Relaxed structures from a DFT study of these cases:
- MoCl5 adsorbed on a full inhibitor layer of trimethoxy(propyl)silane (bound by Si(nPr)(OMe)3 + H* → SiC5H13O2* + CH4O; 2.3 per nm²) on hydroxylated monoclinic ZrO2(-111), with 4.5 bridging OH per nm²
- the reaction MoCl5 → MoCl4* + Cl* at a full inhibitor layer of trimethoxy(propyl)silane (bound by Si(nPr)(OMe)3 + H* → SiC5H13O2* + CH4O; 2.3 per nm²) on hydroxylated monoclinic ZrO2(-111), with 4.5 bridging OH per nm²
- the reaction O-H* + MoCl5 → O-MoCl4* + HCl at a full inhibitor layer of trimethoxy(propyl)silane (bound by Si(nPr)(OMe)3 + H* → SiC5H13O2* + CH4O; 2.3 per nm²) on hydroxylated monoclinic ZrO2(-111), with 4.5 bridging OH per nm²
- MoCl5 adsorbed on a full inhibitor layer of trimethoxy(propyl)silane (bound by Si(nPr)(OMe)3 + H* → SiC5H13O2* + CH4O; 2.3 per nm²), less one molecule per cell, on hydroxylated monoclinic ZrO2(-111), with 4.5 bridging OH per nm²
- the reaction O-H* + MoCl5 → O-MoCl4* + HCl at a full inhibitor layer of trimethoxy(propyl)silane (bound by Si(nPr)(OMe)3 + H* → SiC5H13O2* + CH4O; 2.3 per nm²), less one molecule per cell, on hydroxylated monoclinic ZrO2(-111), with 4.5 bridging OH per nm²
- the reaction MoCl5 → MoCl4* + Cl* at a full inhibitor layer of trimethoxy(propyl)silane (bound by Si(nPr)(OMe)3 + H* → SiC5H13O2* + CH4O; 2.3 per nm²), less one molecule per cell, on hydroxylated monoclinic ZrO2(-111), with 4.5 bridging OH per nm²
- the reaction O-[C5H13O2Si]* + MoCl5 → O-MoCl4* + [C5H13O2Si]Cl* at a full inhibitor layer of trimethoxy(propyl)silane (bound by Si(nPr)(OMe)3 + H* → SiC5H13O2* + CH4O; 2.3 per nm²), less one molecule per cell, on hydroxylated monoclinic ZrO2(-111), with 4.5 bridging OH per nm²

They can include metastable forms and reference structures, such as a clean host or a free molecule. Learned potentials proposed many of the starting structures, and made any amorphous part.

A slab (C10Cl4H35MoO82Si2Zr36, net moment 1 μB), relaxed in r2SCAN+rVV10 with the first 45 atoms held:
170
Lattice="11.9703 0 0 -4.9808 11.1149 0 0 0 30" pbc="T T F"
H 0.136 2.003 6.001
H 6.455 5.707 6.001
H 0.808 9.414 6
H 7.439 2.711 6.131
H 1.79 6.416 6.131
H -3.862 10.115 6.135
O -0.314 2.757 6.399
O 6.005 6.461 6.4
O 0.357 10.167 6.4
O 7.946 3.331 6.665
O 2.297 7.037 6.664
O -3.355 10.739 6.665
O 10.665 0.424 7.316
O 5.014 4.129 7.315
O -0.636 7.834 7.316
O 4.149 0.677 7.63
O 8.146 0.699 7.563
Zr 9.684 2.355 7.648
O -1.501 4.382 7.631
O 2.496 4.404 7.561
Zr 4.033 6.059 7.648
O -3.155 8.109 7.562
O 4.819 8.087 7.63
Zr -1.617 9.764 7.648
Zr 3.741 2.632 8.046
Zr -1.91 6.337 8.046
Zr 4.411 10.042 8.046
Zr 6.226 0.108 8.101
Zr 0.575 3.813 8.1
Zr 6.894 7.518 8.101
O 1.751 2.014 8.175
O 8.07 5.719 8.178
O 2.42 9.424 8.178
Zr 0.501 0.4 8.405
Zr 6.821 4.106 8.405
Zr 1.17 7.811 8.405
O 5.89 2.14 8.743
O 0.24 5.845 8.743
O 6.559 9.55 8.743
O -0.659 2.231 9.026
O 5.661 5.936 9.027
O 0.01 9.641 9.027
O 8.57 3.07 9.241
O 2.919 6.775 9.241
O -2.731 10.48 9.241
O 3.788 2.995 9.994
O -1.849 6.706 9.988
O 4.462 10.408 9.982
O 6.671 0.177 10.312
O 1.03 3.893 10.324
O 7.342 7.582 10.316
O 0.254 0.324 10.54
O 6.562 4.021 10.539
O 0.921 7.721 10.546
Zr 5.544 2.034 10.863
Zr -0.107 5.741 10.866
Zr 6.218 9.451 10.862
O 4.249 0.47 11.084
O -1.405 4.171 11.058
Zr 6.05 6.028 11.148
O 4.921 7.874 11.092
Zr -0.266 2.331 11.156
Zr 0.409 9.735 11.158
Zr 8.619 3.54 11.262
Zr 2.973 7.247 11.266
Zr -2.678 10.951 11.267
O 9.741 1.741 11.398
O 4.071 5.438 11.374
O -1.557 9.14 11.403
Zr 8.449 0.157 11.573
Zr 2.791 3.858 11.589
Zr -2.852 7.56 11.576
O 1.802 1.861 11.907
O 8.113 5.566 11.884
O 2.479 9.262 11.896
O 7.291 1.982 12.061
O 1.637 5.69 12.119
O -3.998 9.391 12.056
O 5.245 10.394 12.43
O 4.566 2.995 12.47
O -1.079 6.629 12.468
O -0.23 2.766 13.179
O 6.022 6.346 13.195
O 0.421 10.133 13.173
O 8.921 3.597 13.468
O 3.303 7.273 13.488
O -2.366 11.017 13.488
O 8.134 0.059 13.664
O 2.486 3.794 13.71
O -3.168 7.463 13.666
Zr 1.497 1.744 14.049
Zr 7.835 5.444 14.018
Zr 2.171 9.18 14.037
Zr 7.642 2.038 14.305
Zr 2.014 5.774 14.287
O 0.906 7.6 14.349
Zr -3.638 9.439 14.297
O 0.248 0.146 14.404
O 5.659 1.504 14.476
Zr 4.537 3.292 14.476
O 6.563 3.879 14.454
Zr -1.103 7.001 14.484
O 6.346 8.878 14.462
Zr 5.2 10.692 14.459
Zr -1.272 3.612 14.749
O 0.106 5.214 14.733
Zr 5.089 7.325 14.736
Zr -0.59 11.037 14.735
O 9.732 1.659 14.976
O -1.543 9.054 14.993
O 3.272 1.762 15.135
O -2.352 5.427 15.077
O 3.953 9.13 15.077
O 3.967 5.331 15.214
O 0.412 2.608 15.644
O 6.894 6.439 15.625
O 1.22 10.183 15.661
H 1.76 10.87 16.102
H 7.39 7.083 16.157
O 7.683 1.431 16.265
O -3.584 8.928 16.278
H 0.888 2.939 16.428
O 2.103 6.229 16.537
O 10.248 0.139 16.676
O -1.116 7.534 16.75
Si 9.219 1.527 16.842
O 9.812 3.176 16.787
O -1.301 10.558 16.78
Si -2.05 8.989 16.864
Cl 5.226 3.888 17.317
H 6.683 9.889 17.257
H -2.289 5.127 17.386
Mo 3.395 5.461 17.377
Cl 4.822 7.402 17.4
H 4.785 1.018 17.514
H -0.094 5.924 17.507
C 6.07 10.665 17.71
C 9.445 4.147 17.787
C -0.439 6.899 17.845
C 4.027 0.316 17.868
Cl 2.088 3.536 17.906
H 8.372 4.098 17.976
H 11.708 0.311 18.136
H 0.427 7.495 18.135
H 3.153 0.882 18.189
H 3.382 10.341 18.367
H 5.446 10.236 18.494
H 7.005 0.295 18.566
H 7.562 8.097 18.559
C 8.88 1.33 18.692
H 10 3.963 18.707
H -1.105 6.773 18.696
H 8.812 6.904 18.735
C -2.446 8.966 18.717
H -0.543 10.854 18.695
C 8.008 0.087 18.947
H -2.878 9.943 18.969
H 8.334 2.197 19.074
C -3.477 7.892 19.091
H 9.797 1.275 19.291
H -1.563 8.873 19.361
Cl 3.197 5.921 19.618
C 2.948 10.816 20.419
C 8.218 7.819 20.588
H 2.297 9.952 20.575
H 7.459 7.07 20.82
H 3.936 10.561 20.81
H 7.543 0.53 21.018
H 7.863 8.783 20.961
H -2.846 7.567 21.145

A slab (C10Cl5H36MoO82Si2Zr36, net moment 1 μB), relaxed in r2SCAN+rVV10 with the first 45 atoms held:
172
Lattice="11.9703 0 0 -4.9808 11.1149 0 0 0 30" pbc="T T F"
H 0.136 2.003 6.001
H 6.455 5.707 6.001
H 0.808 9.414 6
H 7.439 2.711 6.131
H 1.79 6.416 6.131
H -3.862 10.115 6.135
O -0.314 2.757 6.399
O 6.005 6.461 6.4
O 0.357 10.167 6.4
O 7.946 3.331 6.665
O 2.297 7.037 6.664
O -3.355 10.739 6.665
O 10.665 0.424 7.316
O 5.014 4.129 7.315
O -0.636 7.834 7.316
O 4.149 0.677 7.63
O 8.146 0.699 7.563
Zr 9.684 2.355 7.648
O -1.501 4.382 7.631
O 2.496 4.404 7.561
Zr 4.033 6.059 7.648
O -3.155 8.109 7.562
O 4.819 8.087 7.63
Zr -1.617 9.764 7.648
Zr 3.741 2.632 8.046
Zr -1.91 6.337 8.046
Zr 4.411 10.042 8.046
Zr 6.226 0.108 8.101
Zr 0.575 3.813 8.1
Zr 6.894 7.518 8.101
O 1.751 2.014 8.175
O 8.07 5.719 8.178
O 2.42 9.424 8.178
Zr 0.501 0.4 8.405
Zr 6.821 4.106 8.405
Zr 1.17 7.811 8.405
O 5.89 2.14 8.743
O 0.24 5.845 8.743
O 6.559 9.55 8.743
O -0.659 2.231 9.026
O 5.661 5.936 9.027
O 0.01 9.641 9.027
O 8.57 3.07 9.241
O 2.919 6.775 9.241
O -2.731 10.48 9.241
O 3.791 2.983 9.989
O -1.861 6.69 9.987
O 4.457 10.398 9.994
O 6.675 0.189 10.327
O 1.016 3.877 10.316
O 7.346 7.583 10.314
O 0.242 0.311 10.537
O 6.573 4.013 10.543
O 0.922 7.734 10.539
Zr 5.538 2.035 10.86
Zr -0.1 5.748 10.867
Zr 6.215 9.439 10.868
O 4.249 0.471 11.105
O -1.391 4.168 11.122
O 4.922 7.875 11.081
Zr -0.269 2.314 11.157
Zr 6.057 6.028 11.153
Zr 0.405 9.738 11.159
Zr 8.63 3.538 11.259
Zr 2.972 7.247 11.269
Zr -2.689 10.948 11.268
O 9.718 1.727 11.364
O 4.089 5.44 11.382
O -1.569 9.153 11.381
Zr 8.457 0.134 11.594
Zr 2.785 3.864 11.572
Zr -2.851 7.566 11.58
O 1.78 1.854 11.895
O 8.134 5.546 11.9
O 2.471 9.276 11.905
O 7.29 1.979 12.113
O 1.654 5.69 12.061
O -4.009 9.388 12.076
O 4.575 2.993 12.447
O -1.059 6.722 12.434
O 5.248 10.39 12.467
O -0.338 2.564 13.21
O 6.095 6.428 13.168
O 0.42 10.085 13.193
O 8.93 3.561 13.49
O 3.264 7.329 13.466
O -2.405 11.007 13.483
O 2.427 3.724 13.647
O 8.158 0.062 13.725
O -3.165 7.45 13.671
Zr 7.835 5.459 14.043
Zr 1.48 1.732 14.051
Zr 2.164 9.128 14.053
Zr 7.611 2.051 14.244
Zr 2.043 5.711 14.321
Zr -3.661 9.425 14.32
Zr 4.501 3.322 14.441
O 0.012 5.163 14.385
O 0.236 0.14 14.549
O 5.688 1.486 14.481
O 6.57 3.876 14.48
Zr -1.101 6.981 14.464
O 0.94 7.541 14.5
O 6.325 8.871 14.492
Zr 5.202 10.627 14.512
Zr -1.241 3.631 14.73
Zr 5.039 7.24 14.738
Zr -0.618 11.028 14.718
O 4.112 5.338 14.799
O -1.565 9.069 14.959
O 3.283 1.742 15.099
O -2.363 5.434 15.114
O 3.935 9.09 15.163
O 9.565 1.659 15.251
O 6.853 6.45 15.649
O 0.553 2.769 15.651
O 1.153 10.099 15.671
H 1.082 3.512 16.044
H 7.379 7.114 16.134
O 1.816 5.075 16.261
O -3.562 8.814 16.293
H 1.636 10.562 16.364
O -1.011 7.569 16.726
O 10.321 0.07 16.764
H 2.632 5.007 16.772
O -1.35 10.565 16.76
Cl 7.376 1.713 16.915
O 10.188 3.223 16.854
Si -2.026 8.962 16.854
Si 9.606 1.607 17.016
Cl 4.494 3.615 17.297
H 0.704 6.583 17.292
H 6.829 9.861 17.281
H -0.711 4.89 17.366
Cl 4.424 6.936 17.448
H 4.674 1.031 17.562
C 0.033 7.342 17.69
C 5.923 10.276 17.722
C 3.871 0.356 17.849
H 0.599 8.263 17.85
C -1.285 4.112 17.866
H 5.217 9.475 17.931
H 2.975 0.945 18.045
O 7.219 5.213 18.205
H 9.848 4.564 18.398
H -0.63 3.579 18.553
H -2.669 6.773 18.614
H -0.395 7.006 18.637
H 6.169 10.798 18.643
Mo 5.644 5.187 18.693
C -2.321 8.909 18.72
H -0.814 10.924 18.74
H 7.857 7.724 18.793
C 9.533 1.582 18.909
H -2.905 9.789 19.018
H 3.746 10.664 19.024
C -3.078 7.645 19.136
H 9.157 2.558 19.232
H 10.554 1.524 19.309
H -1.391 8.974 19.297
H 7.616 0.81 19.5
C 8.662 0.498 19.564
Cl 5.61 3.473 20.246
Cl 5.415 6.687 20.43
C -3.05 7.391 20.637
H 8.386 6.477 20.903
C 9.028 0.269 21.025
H -2.021 7.301 20.997
H 5.075 11.023 21.121
H -3.518 8.215 21.182
H 3.393 10.645 21.491
H 8.948 1.198 21.594
